Relaxed crystal structures

ZnMn4O5 (I-4m2), relaxed in r2SCAN+U:
{"group": "I-4m2", "cell": {"a": 3.288, "c": 23.911}, "sites": [["Zn", "2a", 0, 0, 0], ["Mn", "4e", 0, 0, 0.4028], ["Mn", "4e", 0, 0, 0.199], ["O", "4f", 0, 0.5, 0.0462], ["O", "4f", 0, 0.5, 0.8519], ["O", "2c", 0, 0.5, 0.25]]}

LiMnFeO3 (C222), relaxed in PBE+U:
{"group": "C222", "cell": {"a": 4.616, "b": 13.574, "c": 4.659}, "sites": [["Mn", "2a", 0, 0, 0], ["Mn", "2c", 0.5, 0, 0.5], ["Fe", "4g", 0, 0.3296, 0], ["Li", "4h", 0, 0.1727, 0.5], ["O", "8l", 0.2604, 0.091, 0.242], ["O", "4k", 0.25, 0.25, 0.7723]]}
